Relaxed crystal structures

PdSeO3 (C2/m), relaxed in r2SCAN+rVV10:
{"group": "C2/m", "cell": {"a": 6.582, "b": 7.082, "c": 7.017, "beta": 117.35}, "sites": [["Pd", "4e", 0.25, 0.25, 0], ["Se", "4i", 0.1691, 0, 0.3556], ["O", "4i", 0.1136, 0, 0.8655], ["O", "8j", 0.2244, 0.3083, 0.7096]]}
